Relaxed structures from a DFT study of cyclo[CH2CH2CH2CH2CH2CH2] adsorbed on Mo(321)

They can include metastable forms and reference structures, such as a clean host or a free molecule. Learned potentials proposed many of the starting structures, and made any amorphous part.

A slab (C6H12Mo66), relaxed in rev-vdW-DF2 with the first 30 atoms held:
84
Lattice="9.9571 0 0 -1.9914 11.1768 0 0 0 27.5" pbc="T T F"
Mo 0 0 6
Mo 7.966 1.863 6
Mo 5.974 3.726 6
Mo 3.983 5.588 6
Mo 1.991 7.451 6
Mo 0 9.314 6
Mo 2.987 0.532 6.841
Mo 0.996 2.395 6.841
Mo 8.961 4.258 6.841
Mo 6.97 6.121 6.841
Mo 4.978 7.983 6.841
Mo 2.987 9.846 6.841
Mo 5.974 1.065 7.683
Mo 3.983 2.927 7.683
Mo 1.991 4.79 7.683
Mo 0 6.653 7.683
Mo 7.966 8.516 7.683
Mo 5.974 10.379 7.683
Mo 8.961 1.597 8.525
Mo 6.97 3.46 8.525
Mo 4.978 5.322 8.525
Mo 2.987 7.185 8.525
Mo 0.996 9.048 8.525
Mo -0.996 10.911 8.525
Mo 3.983 0.266 9.366
Mo 1.991 2.129 9.366
Mo 0 3.992 9.366
Mo 7.966 5.854 9.366
Mo 5.974 7.717 9.366
Mo 3.983 9.58 9.366
Mo 6.989 0.785 10.217
Mo 5.002 2.651 10.219
Mo 3.01 4.516 10.216
Mo 1.017 6.38 10.217
Mo -0.973 8.241 10.216
Mo 6.991 10.102 10.217
Mo 0.038 1.301 11.068
Mo 8.005 3.163 11.069
Mo 6.013 5.029 11.068
Mo 4.022 6.893 11.07
Mo 2.034 8.757 11.072
Mo 0.041 10.617 11.071
Mo 3.018 1.844 11.898
Mo 1.033 3.705 11.908
Mo -0.96 5.569 11.905
Mo 7.01 7.428 11.902
Mo 5.013 9.292 11.91
Mo 3.024 11.151 11.899
Mo 7.986 0.508 12.779
Mo 5.993 2.377 12.759
Mo 4.009 4.245 12.774
Mo 2.019 6.106 12.771
Mo 0.032 7.97 12.774
Mo 7.995 9.826 12.777
Mo 0.96 1.084 13.481
Mo 8.931 2.946 13.479
Mo 6.94 4.807 13.483
Mo 4.952 6.667 13.484
Mo 2.966 8.546 13.492
Mo 0.979 10.401 13.482
Mo 3.935 1.59 14.2
Mo 1.962 3.442 14.227
Mo -0.019 5.298 14.222
Mo 7.948 7.156 14.226
Mo 5.974 9.001 14.229
Mo 4.023 10.864 14.266
H 6.829 1.029 15.676
H 6.922 3.426 16.347
H 8.981 1.8 16.625
H 4.815 2.172 16.581
H 3.754 11.001 16.596
C 6.429 0.705 16.687
H 6.201 10.673 17.062
C 5.674 1.913 17.241
C 6.608 3.118 17.365
C 7.66 0.347 17.522
C 8.588 1.561 17.633
H 6.068 3.976 17.797
H 5.236 1.655 18.223
C 7.852 2.783 18.192
H 8.529 3.653 18.216
H 9.462 1.314 18.257
H 7.335 0.021 18.527
H 7.555 2.584 19.239

A slab (C6H12Mo66), relaxed in rev-vdW-DF2 with the first 30 atoms held:
84
Lattice="9.9571 0 0 -1.9914 11.1768 0 0 0 27.5" pbc="T T F"
Mo 0 0 6
Mo 7.966 1.863 6
Mo 5.974 3.726 6
Mo 3.983 5.588 6
Mo 1.991 7.451 6
Mo 0 9.314 6
Mo 2.987 0.532 6.841
Mo 0.996 2.395 6.841
Mo 8.961 4.258 6.841
Mo 6.97 6.121 6.841
Mo 4.978 7.983 6.841
Mo 2.987 9.846 6.841
Mo 5.974 1.065 7.683
Mo 3.983 2.927 7.683
Mo 1.991 4.79 7.683
Mo 0 6.653 7.683
Mo 7.966 8.516 7.683
Mo 5.974 10.379 7.683
Mo 8.961 1.597 8.525
Mo 6.97 3.46 8.525
Mo 4.978 5.322 8.525
Mo 2.987 7.185 8.525
Mo 0.996 9.048 8.525
Mo -0.996 10.911 8.525
Mo 3.983 0.266 9.366
Mo 1.991 2.129 9.366
Mo 0 3.992 9.366
Mo 7.966 5.854 9.366
Mo 5.974 7.717 9.366
Mo 3.983 9.58 9.366
Mo 6.992 0.79 10.215
Mo 5 2.654 10.217
Mo 3.01 4.515 10.216
Mo 1.017 6.376 10.217
Mo -0.976 8.237 10.216
Mo 6.993 10.102 10.219
Mo 0.039 1.304 11.068
Mo 8.005 3.167 11.07
Mo 6.017 5.032 11.072
Mo 4.024 6.892 11.071
Mo 2.03 8.752 11.068
Mo 0.039 10.614 11.069
Mo 3.023 1.844 11.905
Mo 1.036 3.703 11.902
Mo -0.961 5.566 11.91
Mo 7.007 7.426 11.899
Mo 5.01 9.296 11.899
Mo 3.025 11.156 11.908
Mo 7.992 0.52 12.774
Mo 6.002 2.381 12.771
Mo 4.015 4.245 12.774
Mo 2.021 6.101 12.777
Mo 0.021 7.96 12.777
Mo 7.985 9.829 12.758
Mo 0.966 1.082 13.483
Mo 8.935 2.942 13.484
Mo 6.949 4.821 13.493
Mo 4.963 6.676 13.482
Mo 2.952 8.535 13.48
Mo 0.967 10.397 13.478
Mo 3.965 1.574 14.221
Mo 1.974 3.431 14.226
Mo -0.001 5.276 14.229
Mo 5.926 9.043 14.2
Mo 3.955 10.893 14.227
Mo 8.005 7.142 14.265
H -1.115 8.487 15.654
H -0.974 10.886 16.3
H 1.071 9.235 16.533
H 7.77 7.302 16.611
H 6.87 9.66 16.601
C 8.466 8.174 16.678
H 0.268 6.946 17.013
C 7.742 9.396 17.241
C -1.263 10.589 17.33
C -0.241 7.807 17.481
C 0.704 9.009 17.555
H 0.213 0.282 17.769
C 0.002 10.246 18.123
H 0.691 11.106 18.118
H 1.594 8.756 18.154
H 7.329 9.152 18.237
H -0.541 7.493 18.497
H -0.266 10.061 19.18

A slab (C6H12Mo66), relaxed in rev-vdW-DF2 with the first 30 atoms held:
84
Lattice="9.9571 0 0 -1.9914 11.1768 0 0 0 27.5" pbc="T T F"
Mo 0 0 6
Mo 7.966 1.863 6
Mo 5.974 3.726 6
Mo 3.983 5.588 6
Mo 1.991 7.451 6
Mo 0 9.314 6
Mo 2.987 0.532 6.841
Mo 0.996 2.395 6.841
Mo 8.961 4.258 6.841
Mo 6.97 6.121 6.841
Mo 4.978 7.983 6.841
Mo 2.987 9.846 6.841
Mo 5.974 1.065 7.683
Mo 3.983 2.927 7.683
Mo 1.991 4.79 7.683
Mo 0 6.653 7.683
Mo 7.966 8.516 7.683
Mo 5.974 10.379 7.683
Mo 8.961 1.597 8.525
Mo 6.97 3.46 8.525
Mo 4.978 5.322 8.525
Mo 2.987 7.185 8.525
Mo 0.996 9.048 8.525
Mo -0.996 10.911 8.525
Mo 3.983 0.266 9.366
Mo 1.991 2.129 9.366
Mo 0 3.992 9.366
Mo 7.966 5.854 9.366
Mo 5.974 7.717 9.366
Mo 3.983 9.58 9.366
Mo 6.99 0.785 10.216
Mo 5.002 2.651 10.219
Mo 3.01 4.516 10.215
Mo 1.017 6.38 10.217
Mo -0.973 8.241 10.216
Mo 6.991 10.102 10.217
Mo 0.039 1.301 11.068
Mo 8.005 3.163 11.069
Mo 6.013 5.03 11.068
Mo 4.023 6.893 11.07
Mo 2.034 8.757 11.072
Mo 0.041 10.617 11.071
Mo 3.019 1.844 11.9
Mo 1.034 3.705 11.908
Mo -0.959 5.569 11.905
Mo 7.01 7.428 11.903
Mo 5.013 9.291 11.91
Mo 3.024 11.152 11.899
Mo 7.987 0.508 12.776
Mo 5.994 2.378 12.759
Mo 4.01 4.246 12.774
Mo 2.019 6.107 12.771
Mo 0.032 7.971 12.774
Mo 7.995 9.826 12.777
Mo 0.961 1.084 13.48
Mo 8.933 2.946 13.478
Mo 6.941 4.808 13.483
Mo 4.953 6.667 13.484
Mo 2.966 8.546 13.492
Mo 0.98 10.401 13.482
Mo 3.935 1.591 14.201
Mo 1.965 3.442 14.227
Mo -0.018 5.3 14.221
Mo 7.949 7.156 14.226
Mo 5.975 9.001 14.229
Mo 4.022 10.867 14.264
H 6.868 1.026 15.649
H 7.046 3.413 16.316
H 9.079 1.739 16.495
H 4.927 2.204 16.643
H 3.81 11.016 16.612
C 6.508 0.704 16.677
H 6.27 10.631 16.965
C 5.806 1.927 17.265
C 6.774 3.11 17.348
C 7.769 0.316 17.452
C 8.728 1.507 17.521
H 6.275 3.979 17.806
H 9.626 1.239 18.101
C 8.049 2.745 18.115
H 8.747 3.598 18.105
H 5.411 1.678 18.267
H 5.494 11.168 18.47
H 7.798 2.553 19.174

A slab (C6H12Mo66), relaxed in rev-vdW-DF2 with the first 30 atoms held:
84
Lattice="9.9571 0 0 -1.9914 11.1768 0 0 0 27.5" pbc="T T F"
Mo 0 0 6
Mo 7.966 1.863 6
Mo 5.974 3.726 6
Mo 3.983 5.588 6
Mo 1.991 7.451 6
Mo 0 9.314 6
Mo 2.987 0.532 6.841
Mo 0.996 2.395 6.841
Mo 8.961 4.258 6.841
Mo 6.97 6.121 6.841
Mo 4.978 7.983 6.841
Mo 2.987 9.846 6.841
Mo 5.974 1.065 7.683
Mo 3.983 2.927 7.683
Mo 1.991 4.79 7.683
Mo 0 6.653 7.683
Mo 7.966 8.516 7.683
Mo 5.974 10.379 7.683
Mo 8.961 1.597 8.525
Mo 6.97 3.46 8.525
Mo 4.978 5.322 8.525
Mo 2.987 7.185 8.525
Mo 0.996 9.048 8.525
Mo -0.996 10.911 8.525
Mo 3.983 0.266 9.366
Mo 1.991 2.129 9.366
Mo 0 3.992 9.366
Mo 7.966 5.854 9.366
Mo 5.974 7.717 9.366
Mo 3.983 9.58 9.366
Mo 6.993 0.79 10.216
Mo 5 2.651 10.217
Mo 3.007 4.511 10.216
Mo 1.019 6.377 10.219
Mo -0.973 8.241 10.216
Mo 6.991 10.106 10.217
Mo 0.043 1.306 11.073
Mo 8.007 3.166 11.071
Mo 6.013 5.026 11.067
Mo 4.022 6.889 11.069
Mo 2.03 8.756 11.068
Mo 0.04 10.619 11.07
Mo 3.022 1.841 11.91
Mo 1.034 3.7 11.901
Mo -0.966 5.57 11.897
Mo 7.007 7.431 11.908
Mo 5.015 9.296 11.905
Mo 3.027 11.154 11.903
Mo 7.997 0.52 12.774
Mo 6.004 2.375 12.776
Mo 4.004 4.235 12.778
Mo 2.01 6.104 12.755
Mo 0.026 7.971 12.773
Mo 7.993 9.833 12.771
Mo 0.975 1.095 13.493
Mo 8.946 2.95 13.483
Mo 6.936 4.809 13.479
Mo 4.951 6.672 13.477
Mo 2.957 8.533 13.484
Mo 0.969 10.393 13.484
Mo 3.981 1.553 14.229
Mo -0.047 5.314 14.199
Mo 7.937 7.169 14.226
Mo 5.956 9.026 14.222
Mo 3.965 10.882 14.226
Mo 2.035 3.417 14.266
H 2.822 4.818 15.634
H 2.784 7.252 16.195
H 4.935 5.762 16.485
H 0.761 5.893 16.536
H 1.83 3.601 16.633
C 2.46 4.522 16.668
H 4.301 3.439 17.051
C 1.65 5.711 17.185
C 2.512 6.973 17.234
C 3.73 4.278 17.487
C 4.585 5.547 17.516
H 1.932 7.817 17.641
C 3.795 6.75 18.04
H 4.42 7.658 18.001
H 5.492 5.383 18.12
H 1.246 5.474 18.186
H 3.45 3.983 18.514
H 3.54 6.586 19.103

A slab (C6H12Mo66), relaxed in rev-vdW-DF2 with the first 30 atoms held:
84
Lattice="9.9571 0 0 -1.9914 11.1768 0 0 0 27.5" pbc="T T F"
Mo 0 0 6
Mo 7.966 1.863 6
Mo 5.974 3.726 6
Mo 3.983 5.588 6
Mo 1.991 7.451 6
Mo 0 9.314 6
Mo 2.987 0.532 6.841
Mo 0.996 2.395 6.841
Mo 8.961 4.258 6.841
Mo 6.97 6.121 6.841
Mo 4.978 7.983 6.841
Mo 2.987 9.846 6.841
Mo 5.974 1.065 7.683
Mo 3.983 2.927 7.683
Mo 1.991 4.79 7.683
Mo 0 6.653 7.683
Mo 7.966 8.516 7.683
Mo 5.974 10.379 7.683
Mo 8.961 1.597 8.525
Mo 6.97 3.46 8.525
Mo 4.978 5.322 8.525
Mo 2.987 7.185 8.525
Mo 0.996 9.048 8.525
Mo -0.996 10.911 8.525
Mo 3.983 0.266 9.366
Mo 1.991 2.129 9.366
Mo 0 3.992 9.366
Mo 7.966 5.854 9.366
Mo 5.974 7.717 9.366
Mo 3.983 9.58 9.366
Mo 6.993 0.789 10.217
Mo 5 2.654 10.216
Mo 3.01 4.515 10.216
Mo 1.017 6.377 10.217
Mo -0.975 8.237 10.216
Mo 6.992 10.101 10.219
Mo 0.038 1.303 11.069
Mo 8.005 3.167 11.069
Mo 6.017 5.032 11.072
Mo 4.024 6.892 11.07
Mo 2.031 8.752 11.069
Mo 0.039 10.614 11.069
Mo 3.023 1.842 11.906
Mo 1.035 3.702 11.903
Mo -0.958 5.565 11.907
Mo 7.012 7.426 11.907
Mo 5.01 9.294 11.896
Mo 3.024 11.156 11.907
Mo 7.991 0.521 12.77
Mo 6.001 2.382 12.771
Mo 4.015 4.245 12.774
Mo 2.024 6.102 12.775
Mo 0.024 7.962 12.783
Mo 7.986 9.829 12.761
Mo 0.964 1.082 13.484
Mo 8.931 2.944 13.483
Mo 6.947 4.82 13.493
Mo 4.961 6.678 13.485
Mo 2.954 8.534 13.479
Mo 0.964 10.397 13.48
Mo 3.962 1.574 14.224
Mo 1.974 3.43 14.223
Mo -0.006 5.282 14.226
Mo 5.939 9.028 14.207
Mo 3.945 10.9 14.218
Mo 8.004 7.137 14.254
H 8.07 8.537 15.861
H -1.927 11.025 16.019
H 5.882 9.568 16.549
H 0.104 9.753 16.566
C 8.403 8.405 16.943
H -0.919 7.508 17.016
C -1.656 10.917 17.091
C -0.767 9.681 17.242
H 0.894 0.652 17.359
H 6.575 7.37 17.511
C 6.253 9.521 17.61
H 8.361 0.51 17.715
C 7.132 8.282 17.782
C 7.013 10.813 17.911
H 5.337 9.443 18.218
H -0.369 9.619 18.272
H 7.415 8.182 18.846
H 7.258 10.834 18.989
